Relaxed structures from a DFT study of S substituting for Sc at the coincidence interface of Al3Sc(111) with O-terminated α-quartz SiO2(0001)

They can include metastable forms and reference structures, such as a clean host or a free molecule. Learned potentials proposed many of the starting structures, and made any amorphous part.

A slab (Al60O48SSc19Si20, net moment 1.6 μB), relaxed in r2SCAN with the first 24 atoms held:
148
Lattice="8.6688 5.0049 0 -8.6688 5.0049 0 0 0 38.53" pbc="T T F"
Si -1.861 3.516 15.063
Si -6.321 6.066 15.087
Si 2.376 6.011 15.206
Si -1.43 8.113 15.268
O 2.099 2.583 15.479
O -2.145 4.993 15.578
O 1.904 7.372 15.944
O 7.324 4.431 16.205
O -1.459 2.54 16.318
O -6.461 5.19 16.513
O -0.917 7.055 16.489
O 2.559 5.065 16.567
Al 2.22 3.282 17.142
Al -2.137 5.674 17.226
Al 2.312 8.431 17.369
Sc 6.624 5.895 17.591
Al -0.446 3.307 17.721
Sc 0.767 5.935 17.681
Al -0.732 8.459 17.805
Al 0.95 0.931 17.948
Al -3.807 3.241 17.94
Al 5.022 3.236 17.925
Al 3.835 5.717 17.895
Sc -4.898 5.806 17.953
O -3.617 6.885 6.498
O 5.622 6.511 6.59
O 0.313 4.579 6.687
O 1.129 9.074 6.745
O 3.021 3.183 7.55
O 6.42 5.553 7.613
O 1.838 8.018 7.74
Si -4.365 7.158 7.883
O 1.755 2.62 8.002
Si 0.684 3.914 8.087
Si 5.188 6.47 8.148
Si 0.678 9.01 8.296
O 3.828 5.801 8.627
O -4.99 5.88 8.667
O -0.733 8.426 8.754
O -0.538 3.214 8.895
O -3.346 7.87 8.94
O -3.13 2.676 9.15
O 1.313 5.031 9.088
O -7.519 5.138 9.349
Si 2.672 5.579 9.72
Si -2.019 8.302 9.711
Si -6.053 5.651 9.839
Si -1.782 3.176 9.892
O 2.307 6.992 10.433
O -2.106 4.622 10.537
O 6.359 4.722 10.453
O 2.458 1.961 10.774
O -5.455 4.483 10.802
O 3.227 4.534 10.849
O -1.652 7.222 10.868
O -1.454 2.138 11.107
Si 2.854 8.084 11.473
Si 6.971 5.642 11.628
Si -1.724 5.784 11.574
Si 2.836 3.217 11.694
O 8.356 4.978 12.121
O 4.175 7.496 12.188
O -0.29 5.447 12.252
O 1.543 3.552 12.601
O 1.722 8.306 12.616
O 4.069 2.841 12.692
O -2.839 5.857 12.762
O 5.949 5.7 12.911
Si 0.579 9.247 13.227
Si 0.432 4.46 13.298
Si 4.847 6.76 13.435
Si -3.778 6.826 13.635
O -0.647 3.489 14.001
O -7.424 5.406 14.132
O -0.359 8.246 14.097
O 3.714 5.998 14.337
O -3.176 2.853 14.412
O 1.112 5.401 14.445
O -4.817 5.903 14.5
O -2.872 7.712 14.687
Sc -2.071 4.223 20
Al 2.331 6.655 20.02
Sc 0.826 9.114 20.045
Al -0.651 1.692 20.104
Al 0.843 4.218 20.101
Al 6.563 4.19 20.082
Al -0.626 6.666 20.105
Al 2.266 1.636 20.179
Al -4.955 4.17 20.238
Al -3.533 6.697 20.226
Al 5.187 6.65 20.172
Sc 3.68 4.128 20.252
Al -2.069 2.506 22.465
Sc 0.82 2.506 22.479
Al 3.71 2.48 22.542
Al -6.416 4.989 22.506
Al -3.508 4.981 22.51
Al -0.636 5.005 22.464
Al 2.238 5.01 22.502
Al 5.153 5.008 22.531
Al 8.047 5.009 22.475
Sc -2.065 7.52 22.493
Al 0.813 7.501 22.473
Sc 3.693 7.481 22.505
Al 0.819 0.841 24.841
Al -3.518 3.336 24.848
Al -0.633 3.338 24.839
Sc 6.598 5.838 24.848
Al -0.622 8.352 24.847
Al 2.253 3.339 24.867
Al 5.154 3.34 24.872
Sc -4.956 5.837 24.887
Sc 0.801 5.849 24.861
Al 3.698 5.843 24.862
Al -2.073 5.852 24.865
Al 2.256 8.341 24.861
Al -0.633 1.675 27.198
Al 2.277 1.68 27.228
Al -4.966 4.162 27.203
Sc -2.079 4.169 27.19
Al 0.808 4.166 27.198
Sc 3.691 4.193 27.228
Al 6.593 4.172 27.219
Al 2.233 6.683 27.223
Al 5.146 6.677 27.2
Sc 0.823 9.202 27.217
Al -3.511 6.673 27.286
Al -0.644 6.674 27.279
Al -2.078 2.544 29.522
Sc 0.808 2.498 29.514
Sc 3.7 7.501 29.516
Al 3.7 2.499 29.596
Al 5.108 5.057 29.599
Al 8.068 5.059 29.596
Al 0.808 7.506 29.591
Sc -2.08 7.596 29.648
Al -6.34 5 29.745
Al -3.568 4.997 29.678
Al -0.594 4.997 29.683
Al 2.177 5.003 29.744
S -2.085 5.664 31.34
Al 2.429 3.15 31.847
Al 2.075 8.148 31.842
Al 0.891 0.855 31.917
Al 3.612 5.853 31.92
Sc 6.586 5.993 31.876
Al 5.056 3.627 32.021
Al -0.545 8.638 32.016

A slab (Al60O48SSc19Si20, net moment 1.6 μB), relaxed in r2SCAN with the first 24 atoms held:
148
Lattice="8.6688 5.0049 0 -8.6688 5.0049 0 0 0 38.53" pbc="T T F"
Si -1.861 3.516 15.063
Si -6.321 6.066 15.087
Si 2.376 6.011 15.206
Si -1.43 8.113 15.268
O 2.099 2.583 15.479
O -2.145 4.993 15.578
O 1.904 7.372 15.944
O 7.324 4.431 16.205
O -1.459 2.54 16.318
O -6.461 5.19 16.513
O -0.917 7.055 16.489
O 2.559 5.065 16.567
Al 2.22 3.282 17.142
Al -2.137 5.674 17.226
Al 2.312 8.431 17.369
Sc 6.624 5.895 17.591
Al -0.446 3.307 17.721
Sc 0.767 5.935 17.681
Al -0.732 8.459 17.805
Al 0.95 0.931 17.948
Al -3.807 3.241 17.94
Al 5.022 3.236 17.925
Al 3.835 5.717 17.895
Sc -4.898 5.806 17.953
O -3.622 6.89 6.5
O 5.609 6.525 6.591
O 0.319 4.587 6.687
O 1.132 9.072 6.747
O 3.015 3.185 7.557
O 6.407 5.557 7.607
O 1.833 8.014 7.746
Si -4.37 7.158 7.885
O 1.748 2.62 8.004
Si 0.678 3.915 8.087
Si 5.176 6.474 8.149
Si 0.673 9.011 8.296
O 3.816 5.803 8.625
O -4.996 5.879 8.665
O -0.742 8.433 8.746
O -0.553 3.214 8.881
O -3.352 7.868 8.944
O 1.303 5.027 9.096
O -3.14 2.672 9.159
O -7.524 5.137 9.35
Si 2.665 5.576 9.722
Si -2.023 8.302 9.71
Si -6.057 5.648 9.839
Si -1.786 3.174 9.89
O 2.301 6.985 10.44
O -2.106 4.619 10.539
O 6.356 4.72 10.456
O 2.457 1.954 10.779
O -5.457 4.477 10.797
O 3.226 4.528 10.845
O -1.647 7.219 10.862
O -1.449 2.135 11.103
Si 2.853 8.081 11.474
Si 6.972 5.641 11.628
Si -1.724 5.784 11.573
Si 2.834 3.214 11.694
O 8.357 4.976 12.12
O 4.176 7.495 12.188
O -0.291 5.448 12.253
O 1.541 3.552 12.6
O 1.725 8.307 12.621
O 4.067 2.842 12.693
O -2.841 5.861 12.759
O 5.952 5.702 12.912
Si 0.579 9.247 13.228
Si 0.431 4.46 13.298
Si 4.848 6.76 13.435
Si -3.778 6.827 13.635
O -0.648 3.489 14
O -7.426 5.408 14.134
O -0.359 8.246 14.097
O 3.714 5.997 14.337
O -3.177 2.853 14.414
O 1.112 5.4 14.446
O -4.818 5.902 14.499
O -2.872 7.712 14.687
Sc -2.069 4.224 19.993
Al 2.333 6.656 20.02
Sc 0.826 9.114 20.046
Al -0.65 1.692 20.105
Al 0.844 4.218 20.102
Al 6.564 4.191 20.079
Al -0.625 6.667 20.103
Al 2.267 1.636 20.18
Al -4.954 4.171 20.239
Al 5.189 6.65 20.173
Al -3.532 6.697 20.224
Sc 3.683 4.127 20.253
Al -2.067 2.508 22.465
Sc 0.822 2.509 22.482
Al 3.711 2.481 22.543
Al -6.42 4.989 22.506
Al -3.508 4.983 22.506
Al -0.633 5.006 22.459
Al 2.241 5.008 22.503
Al 5.155 5.009 22.533
Al 8.045 5.012 22.474
Sc -2.065 7.523 22.485
Al 0.813 7.503 22.472
Sc 3.696 7.481 22.509
Al 0.815 0.841 24.848
Al -0.626 3.34 24.846
Sc 0.814 5.847 24.849
Al -0.621 8.349 24.842
Al -3.516 3.339 24.852
Al 2.253 3.339 24.873
Al 5.152 3.334 24.871
Sc -4.97 5.83 24.878
Al -2.074 5.846 24.851
Al 3.703 5.84 24.874
Sc 6.598 5.842 24.857
Al 2.255 8.341 24.864
Al -0.634 1.677 27.218
Al 2.266 1.671 27.245
Al -4.96 4.181 27.242
Sc -2.076 4.172 27.177
Al 0.803 4.181 27.242
Sc 3.695 4.178 27.241
Al 6.593 4.175 27.205
Al -3.526 6.666 27.236
Al -0.632 6.662 27.231
Al 2.242 6.671 27.235
Al 5.158 6.676 27.222
Sc 0.814 9.187 27.215
Sc 3.715 7.488 29.545
Sc 0.808 2.471 29.588
Al 3.75 2.458 29.622
Al -2.071 2.587 29.584
Al 5.105 5.014 29.611
Al 8.042 5.023 29.583
Al 0.78 7.452 29.624
Sc -2.079 7.559 29.552
Al -6.334 4.98 29.736
Al -3.508 5.036 29.688
Al -0.636 5.023 29.666
Al 2.188 4.986 29.759
Al 2.114 8.138 31.831
Al 0.813 0.715 31.881
Al 2.366 3.022 31.931
Al 3.649 5.782 31.898
Sc 6.578 5.965 31.881
Al -0.597 8.491 31.924
Al 5.178 3.446 32.094
S 3.82 2.286 33.45

A slab (Al60O48SSc19Si20, net moment 1.6 μB), relaxed in r2SCAN with the first 24 atoms held:
148
Lattice="8.6688 5.0049 0 -8.6688 5.0049 0 0 0 38.53" pbc="T T F"
Si -1.861 3.516 15.063
Si -6.321 6.066 15.087
Si 2.376 6.011 15.206
Si -1.43 8.113 15.268
O 2.099 2.583 15.479
O -2.145 4.993 15.578
O 1.904 7.372 15.944
O 7.324 4.431 16.205
O -1.459 2.54 16.318
O -6.461 5.19 16.513
O -0.917 7.055 16.489
O 2.559 5.065 16.567
Al 2.22 3.282 17.142
Al -2.137 5.674 17.226
Al 2.312 8.431 17.369
Sc 6.624 5.895 17.591
Al -0.446 3.307 17.721
Sc 0.767 5.935 17.681
Al -0.732 8.459 17.805
Al 0.95 0.931 17.948
Al -3.807 3.241 17.94
Al 5.022 3.236 17.925
Al 3.835 5.717 17.895
Sc -4.898 5.806 17.953
O -3.619 6.888 6.499
O 5.615 6.521 6.591
O 0.317 4.585 6.687
O 1.131 9.072 6.747
O 3.017 3.184 7.554
O 6.412 5.557 7.609
O 1.834 8.015 7.744
Si -4.369 7.159 7.883
O 1.75 2.62 8.004
Si 0.68 3.914 8.087
Si 5.18 6.473 8.148
Si 0.675 9.011 8.296
O 3.82 5.802 8.624
O -4.993 5.879 8.665
O -0.739 8.431 8.749
O -0.548 3.214 8.886
O -3.351 7.87 8.942
O 1.306 5.029 9.093
O -3.137 2.674 9.156
O -7.522 5.138 9.35
Si 2.668 5.577 9.721
Si -2.022 8.303 9.71
Si -6.055 5.649 9.839
Si -1.785 3.175 9.891
O 2.304 6.988 10.437
O -2.105 4.621 10.538
O 6.357 4.721 10.455
O 2.458 1.957 10.777
O -5.455 4.479 10.799
O 3.226 4.53 10.846
O -1.649 7.221 10.864
O -1.451 2.137 11.104
Si 2.853 8.083 11.473
Si 6.971 5.642 11.628
Si -1.725 5.785 11.573
Si 2.834 3.216 11.694
O 8.357 4.977 12.12
O 4.175 7.496 12.188
O -0.292 5.449 12.254
O 1.54 3.552 12.598
O 1.724 8.306 12.618
O 4.066 2.843 12.695
O -2.843 5.86 12.758
O 5.95 5.702 12.912
Si 0.579 9.247 13.227
Si 0.431 4.46 13.298
Si 4.848 6.76 13.435
Si -3.779 6.827 13.635
O -0.648 3.489 14
O -7.424 5.407 14.132
O -0.358 8.247 14.097
O 3.714 5.997 14.337
O -3.177 2.853 14.414
O 1.113 5.399 14.445
O -4.817 5.903 14.501
O -2.871 7.712 14.687
Sc -2.068 4.222 19.992
Al 2.333 6.655 20.022
Sc 0.826 9.115 20.044
Al -0.648 1.694 20.105
Al 0.846 4.219 20.102
Al 6.565 4.192 20.079
Al -0.623 6.667 20.103
Al 2.268 1.637 20.179
Al -4.953 4.172 20.241
Al -3.531 6.698 20.224
Al 5.189 6.651 20.175
Sc 3.686 4.131 20.257
Al -2.066 2.508 22.466
Sc 0.824 2.51 22.48
Al 3.714 2.481 22.543
Al -6.416 4.991 22.503
Al -3.506 4.986 22.507
Al -0.634 5.01 22.456
Al 2.241 5.013 22.502
Al 5.155 5.011 22.537
Al 8.052 5.013 22.477
Sc -2.063 7.526 22.486
Al 0.817 7.505 22.472
Sc 3.697 7.482 22.514
Al 0.816 0.837 24.843
Al -0.627 3.345 24.838
Al -2.068 5.852 24.845
Sc 0.815 5.854 24.85
Al -0.616 8.35 24.845
Al -3.524 3.337 24.862
Al 2.253 3.342 24.868
Al 5.158 3.339 24.87
Sc -4.965 5.832 24.883
Al 3.704 5.848 24.887
Sc 6.597 5.847 24.855
Al 2.262 8.339 24.871
Al -0.637 1.688 27.204
Al 2.271 1.667 27.212
Sc -2.078 4.196 27.163
Al 0.804 4.194 27.219
Sc 3.705 4.189 27.247
Al 6.612 4.162 27.197
Al -3.523 6.673 27.226
Al -0.611 6.667 27.233
Sc 0.822 9.181 27.222
Al -4.959 4.16 27.272
Al 2.261 6.681 27.263
Al 5.152 6.693 27.264
Sc 0.843 2.458 29.505
Sc -2.087 7.487 29.54
Al -2.014 2.517 29.573
Al 3.73 2.558 29.612
Al -6.426 4.937 29.634
Al 2.127 4.982 29.606
Al 5.263 5.018 29.596
Al 7.997 5.065 29.599
Al -3.481 4.95 29.651
Al -0.628 4.962 29.653
Sc 3.711 7.465 29.713
Al 0.777 7.462 29.791
Al -0.736 8.56 31.817
Al 0.803 0.82 31.873
Al 5.124 3.475 31.905
S 4.833 5.827 31.876
Sc -4.96 5.895 31.907
Al 2.234 3.348 31.983
Al 2.505 5.971 32.131
Al 2.002 8.524 32.114

A slab (Al60O48SSc19Si20, net moment 1.7 μB), relaxed in r2SCAN with the first 24 atoms held:
148
Lattice="8.6688 5.0049 0 -8.6688 5.0049 0 0 0 38.53" pbc="T T F"
Si -1.861 3.516 15.063
Si -6.321 6.066 15.087
Si 2.376 6.011 15.206
Si -1.43 8.113 15.268
O 2.099 2.583 15.479
O -2.145 4.993 15.578
O 1.904 7.372 15.944
O 7.324 4.431 16.205
O -1.459 2.54 16.318
O -6.461 5.19 16.513
O -0.917 7.055 16.489
O 2.559 5.065 16.567
Al 2.22 3.282 17.142
Al -2.137 5.674 17.226
Al 2.312 8.431 17.369
Sc 6.624 5.895 17.591
Al -0.446 3.307 17.721
Sc 0.767 5.935 17.681
Al -0.732 8.459 17.805
Al 0.95 0.931 17.948
Al -3.807 3.241 17.94
Al 5.022 3.236 17.925
Al 3.835 5.717 17.895
Sc -4.898 5.806 17.953
S -0.409 3.589 5.539
O 5.587 6.649 6.572
O -3.409 6.761 6.63
O 0.352 4.448 6.663
O 1.065 9.061 6.736
O 3.042 3.086 7.475
O 6.422 5.635 7.508
O 1.739 7.966 7.711
Si -4.295 7.085 7.863
O 1.777 2.538 8.019
Si 0.75 3.814 8.145
Si 5.194 6.498 8.137
Si 0.624 8.998 8.293
O 3.851 5.796 8.609
O -4.984 5.84 8.679
O -0.812 8.465 8.729
O -0.56 3.24 8.868
O 1.356 5.03 8.993
O -3.442 7.898 9.037
O -3.121 2.67 9.174
O -7.527 5.103 9.345
Si 2.696 5.563 9.702
Si -2.073 8.315 9.726
Si -6.056 5.625 9.834
Si -1.782 3.187 9.914
O 2.306 6.963 10.419
O -2.091 4.638 10.536
O 6.351 4.751 10.464
O 2.429 1.927 10.781
O -5.469 4.455 10.805
O 3.205 4.499 10.819
O -1.634 7.239 10.87
O -1.413 2.147 11.107
Si 2.844 8.056 11.471
Si 6.987 5.651 11.639
Si -1.715 5.804 11.579
Si 2.828 3.189 11.685
O 8.369 4.973 12.116
O -0.28 5.448 12.244
O 4.17 7.466 12.176
O 1.54 3.547 12.591
O 1.712 8.273 12.612
O 4.069 2.833 12.677
O -2.834 5.863 12.759
O 5.972 5.719 12.923
Si 0.584 9.235 13.226
Si 0.434 4.458 13.297
Si 4.849 6.761 13.44
Si -3.778 6.828 13.634
O -0.651 3.49 13.993
O -7.411 5.394 14.123
O -0.361 8.243 14.093
O 3.717 5.995 14.337
O -3.182 2.867 14.405
O 1.117 5.399 14.437
O -4.818 5.905 14.494
O -2.871 7.719 14.677
Sc -2.068 4.221 19.991
Al 2.332 6.654 20.02
Sc 0.826 9.114 20.045
Al -0.649 1.691 20.106
Al 0.845 4.215 20.101
Al 6.564 4.191 20.08
Al -0.624 6.665 20.103
Al 2.266 1.637 20.178
Al -4.954 4.17 20.238
Al 5.189 6.649 20.174
Al -3.53 6.697 20.222
Sc 3.683 4.128 20.253
Al -2.067 2.504 22.465
Sc 0.821 2.507 22.482
Al 3.713 2.479 22.54
Al -6.417 4.989 22.502
Al -3.506 4.982 22.504
Al -0.633 5.006 22.458
Al 2.241 5.008 22.502
Al 5.155 5.007 22.535
Al 8.047 5.011 22.478
Sc -2.063 7.522 22.485
Al 0.814 7.502 22.472
Sc 3.696 7.48 22.507
Al -0.627 3.338 24.847
Al -2.07 5.846 24.846
Al -0.621 8.347 24.849
Al 0.813 0.841 24.851
Al -3.52 3.334 24.851
Al 2.251 3.336 24.867
Al 5.155 3.337 24.865
Sc -4.968 5.834 24.875
Sc 0.815 5.846 24.853
Al 3.705 5.839 24.875
Sc 6.598 5.841 24.862
Al 2.254 8.34 24.856
Al -0.64 1.683 27.243
Al 2.257 1.672 27.223
Al -4.966 4.174 27.217
Sc -2.084 4.18 27.172
Al 0.799 4.179 27.241
Sc 3.704 4.173 27.233
Al 6.601 4.181 27.224
Al -3.52 6.677 27.214
Al -0.628 6.668 27.233
Al 2.251 6.665 27.235
Al 5.158 6.678 27.242
Sc 0.817 9.18 27.221
Sc -2.104 7.522 29.548
Sc 0.856 2.483 29.582
Al 3.74 2.527 29.605
Al -6.409 4.968 29.603
Al -3.462 4.974 29.575
Al 2.179 5.019 29.645
Al 7.994 5.071 29.645
Sc 3.684 7.533 29.556
Al -2.052 2.517 29.663
Al -0.626 4.987 29.664
Al 5.155 5.087 29.743
Al 0.746 7.471 29.735
Al 5.132 3.454 31.941
Sc -4.843 5.771 31.874
Al 3.459 5.803 31.863
Al 2.148 8.301 31.935
Al -0.722 8.574 31.861
Al 0.95 0.694 31.955
Al 2.452 3.289 31.963

A slab (Al60O48SSc19Si20, net moment 1.6 μB), relaxed in r2SCAN with the first 24 atoms held:
148
Lattice="8.6688 5.0049 0 -8.6688 5.0049 0 0 0 38.53" pbc="T T F"
Si -1.861 3.516 15.063
Si -6.321 6.066 15.087
Si 2.376 6.011 15.206
Si -1.43 8.113 15.268
O 2.099 2.583 15.479
O -2.145 4.993 15.578
O 1.904 7.372 15.944
O 7.324 4.431 16.205
O -1.459 2.54 16.318
O -6.461 5.19 16.513
O -0.917 7.055 16.489
O 2.559 5.065 16.567
Al 2.22 3.282 17.142
Al -2.137 5.674 17.226
Al 2.312 8.431 17.369
Sc 6.624 5.895 17.591
Al -0.446 3.307 17.721
Sc 0.767 5.935 17.681
Al -0.732 8.459 17.805
Al 0.95 0.931 17.948
Al -3.807 3.241 17.94
Al 5.022 3.236 17.925
Al 3.835 5.717 17.895
Sc -4.898 5.806 17.953
O -3.626 6.89 6.497
O 5.612 6.522 6.591
O 0.317 4.587 6.687
O 1.133 9.074 6.747
O 3.015 3.187 7.559
O 6.409 5.556 7.609
O 1.836 8.016 7.745
Si -4.37 7.159 7.884
O 1.748 2.621 8.005
Si 0.678 3.916 8.087
Si 5.177 6.473 8.148
Si 0.675 9.011 8.296
O 3.817 5.803 8.624
O -4.994 5.88 8.665
O -0.739 8.432 8.747
O -0.551 3.215 8.884
O -3.35 7.869 8.941
O 1.303 5.028 9.096
O -3.14 2.672 9.157
O -7.522 5.137 9.351
Si 2.665 5.577 9.721
Si -2.021 8.302 9.709
Si -6.055 5.649 9.84
Si -1.787 3.174 9.891
O 2.302 6.987 10.438
O -2.107 4.619 10.54
O 6.356 4.719 10.456
O 2.459 1.956 10.779
O -5.455 4.478 10.799
O 3.225 4.53 10.846
O -1.647 7.219 10.861
O -1.451 2.135 11.103
Si 2.853 8.082 11.473
Si 6.971 5.641 11.628
Si -1.724 5.784 11.573
Si 2.834 3.216 11.694
O 8.357 4.976 12.12
O 4.175 7.494 12.187
O -0.292 5.449 12.254
O 1.54 3.552 12.599
O 1.725 8.307 12.619
O 4.067 2.844 12.695
O -2.842 5.862 12.758
O 5.951 5.701 12.912
Si 0.579 9.247 13.227
Si 0.431 4.46 13.298
Si 4.848 6.76 13.435
Si -3.779 6.828 13.635
O -0.648 3.488 14
O -7.425 5.407 14.133
O -0.359 8.246 14.097
O 3.715 5.997 14.337
O -3.177 2.853 14.413
O 1.113 5.4 14.445
O -4.818 5.903 14.5
O -2.872 7.712 14.687
Sc -2.071 4.223 19.994
Al 2.332 6.655 20.022
Sc 0.826 9.114 20.047
Al -0.65 1.693 20.105
Al 0.845 4.216 20.102
Al 6.565 4.192 20.08
Al -0.623 6.666 20.103
Al 2.266 1.638 20.179
Al -4.955 4.171 20.24
Al -3.532 6.696 20.223
Al 5.189 6.651 20.174
Sc 3.684 4.128 20.251
Al -2.067 2.507 22.466
Sc 0.822 2.505 22.484
Al 3.712 2.483 22.541
Al -6.418 4.989 22.506
Al -3.508 4.984 22.504
Al -0.632 5.004 22.455
Al 2.244 5.01 22.501
Al 5.156 5.01 22.532
Al 8.046 5.011 22.477
Sc -2.063 7.525 22.483
Al 0.815 7.499 22.472
Sc 3.695 7.484 22.514
Al -0.625 3.34 24.841
Al -2.071 5.845 24.842
Sc 0.819 5.843 24.85
Al -0.62 8.347 24.847
Al 0.814 0.838 24.853
Al -3.526 3.334 24.864
Al 2.256 3.342 24.866
Al 5.153 3.341 24.861
Sc -4.967 5.831 24.874
Al 3.703 5.846 24.882
Sc 6.597 5.846 24.863
Al 2.26 8.338 24.878
Al -0.644 1.674 27.226
Al 2.253 1.696 27.21
Sc -2.064 4.167 27.162
Al 0.809 4.203 27.238
Sc 3.701 4.181 27.236
Al 6.594 4.191 27.2
Al -3.514 6.67 27.205
Al -0.625 6.665 27.214
Sc 0.828 9.178 27.238
Al -4.954 4.171 27.266
Al 2.261 6.677 27.264
Al 5.136 6.694 27.27
Sc 0.776 2.519 29.544
Sc -2.111 7.576 29.501
Al 3.723 2.45 29.603
Al -2.11 2.583 29.648
Al 5.069 5.041 29.635
Al 8.087 5.013 29.609
Al -6.353 5.11 29.586
Al -3.487 5.07 29.571
Al 0.716 7.426 29.611
Al -0.674 5.041 29.652
Sc 3.66 7.55 29.712
Al 2.188 5.014 29.787
Al 2.382 3.161 31.815
Al 0.92 0.757 31.9
Al 5.123 3.361 31.872
S -5.846 4.342 31.863
Sc 6.633 5.838 31.905
Al -0.641 8.339 31.974
Al 3.718 5.548 32.115
Al 1.764 7.271 32.133

A slab (Al60O48SSc19Si20, net moment 1.6 μB), relaxed in r2SCAN with the first 24 atoms held:
148
Lattice="8.6688 5.0049 0 -8.6688 5.0049 0 0 0 38.53" pbc="T T F"
Si -1.861 3.516 15.063
Si -6.321 6.066 15.087
Si 2.376 6.011 15.206
Si -1.43 8.113 15.268
O 2.099 2.583 15.479
O -2.145 4.993 15.578
O 1.904 7.372 15.944
O 7.324 4.431 16.205
O -1.459 2.54 16.318
O -6.461 5.19 16.513
O -0.917 7.055 16.489
O 2.559 5.065 16.567
Al 2.22 3.282 17.142
Al -2.137 5.674 17.226
Al 2.312 8.431 17.369
Sc 6.624 5.895 17.591
Al -0.446 3.307 17.721
Sc 0.767 5.935 17.681
Al -0.732 8.459 17.805
Al 0.95 0.931 17.948
Al -3.807 3.241 17.94
Al 5.022 3.236 17.925
Al 3.835 5.717 17.895
Sc -4.898 5.806 17.953
O -3.623 6.887 6.497
O 5.614 6.521 6.591
O 0.32 4.589 6.687
O 1.13 9.075 6.746
O 3.017 3.186 7.557
O 6.411 5.556 7.608
O 1.835 8.017 7.743
Si -4.369 7.158 7.883
O 1.749 2.62 8.002
Si 0.681 3.916 8.087
Si 5.179 6.473 8.148
Si 0.675 9.012 8.296
O 3.819 5.802 8.624
O -4.993 5.879 8.666
O -0.738 8.431 8.749
O -0.55 3.215 8.883
O -3.349 7.87 8.94
O 1.306 5.028 9.096
O -3.138 2.672 9.156
O -7.522 5.138 9.35
Si 2.668 5.578 9.721
Si -2.021 8.302 9.71
Si -6.055 5.651 9.84
Si -1.785 3.174 9.89
O 2.305 6.99 10.435
O -2.105 4.618 10.54
O 6.356 4.719 10.455
O 2.459 1.96 10.775
O -5.456 4.482 10.802
O 3.227 4.534 10.849
O -1.65 7.219 10.862
O -1.448 2.134 11.102
Si 2.854 8.084 11.473
Si 6.972 5.641 11.628
Si -1.725 5.784 11.573
Si 2.835 3.217 11.694
O 8.356 4.975 12.12
O 4.176 7.496 12.187
O -0.292 5.45 12.254
O 1.54 3.553 12.598
O 1.724 8.305 12.619
O 4.066 2.843 12.694
O -2.842 5.86 12.758
O 5.951 5.702 12.911
Si 0.579 9.246 13.227
Si 0.431 4.46 13.298
Si 4.848 6.761 13.435
Si -3.779 6.827 13.635
O -0.648 3.489 14
O -7.424 5.407 14.132
O -0.358 8.246 14.098
O 3.714 5.998 14.336
O -3.177 2.853 14.414
O 1.112 5.399 14.446
O -4.817 5.903 14.5
O -2.871 7.712 14.686
Sc -2.069 4.226 19.991
Al 2.333 6.656 20.021
Sc 0.828 9.115 20.046
Al -0.65 1.693 20.105
Al 0.845 4.22 20.101
Al 6.565 4.193 20.079
Al -0.624 6.667 20.104
Al 2.268 1.637 20.179
Al -4.953 4.173 20.239
Al -3.531 6.698 20.224
Al 5.189 6.651 20.173
Sc 3.685 4.13 20.258
Al -2.067 2.51 22.463
Sc 0.824 2.512 22.477
Al 3.713 2.485 22.548
Al -6.418 4.993 22.506
Al -3.508 4.986 22.505
Al -0.632 5.01 22.457
Al 2.241 5.012 22.504
Al 5.156 5.012 22.536
Al 8.047 5.013 22.473
Sc -2.065 7.528 22.491
Al 0.812 7.505 22.473
Sc 3.693 7.483 22.506
Al 0.817 0.839 24.836
Al -3.523 3.336 24.841
Al -0.625 3.342 24.827
Al 2.258 3.346 24.872
Al 5.16 3.341 24.888
Sc -4.96 5.836 24.884
Al 3.702 5.839 24.876
Sc 6.6 5.843 24.855
Al -2.07 5.857 24.853
Sc 0.811 5.853 24.857
Al -0.63 8.347 24.857
Al 2.255 8.34 24.86
Sc -2.074 4.169 27.139
Al -0.632 1.678 27.188
Al 2.24 1.68 27.201
Al -4.968 4.169 27.217
Al 0.807 4.202 27.23
Al 6.601 4.171 27.249
Al 2.237 6.673 27.237
Al 5.145 6.674 27.208
Sc 0.817 9.184 27.212
Sc 3.718 4.177 27.273
Al -3.503 6.673 27.267
Al -0.648 6.673 27.273
Sc 0.779 2.513 29.515
Al -2.085 2.596 29.492
Sc 3.689 7.499 29.547
Al 3.625 2.405 29.559
Al -3.532 4.971 29.59
Al 8.077 5.044 29.588
Al -6.37 4.986 29.661
Al -0.672 5.037 29.692
Al 2.19 4.996 29.707
Al 5.147 5.095 29.67
Al 0.748 7.481 29.7
Sc -2.142 7.566 29.703
S -4.152 6.991 31.848
Al 0.986 0.865 31.889
Sc -1.95 1.224 31.854
Al 2.4 3.265 31.875
Al 2.17 8.285 31.852
Al 3.577 5.836 31.965
Al -0.488 8.725 32.032
Al 5.449 3.943 32.33
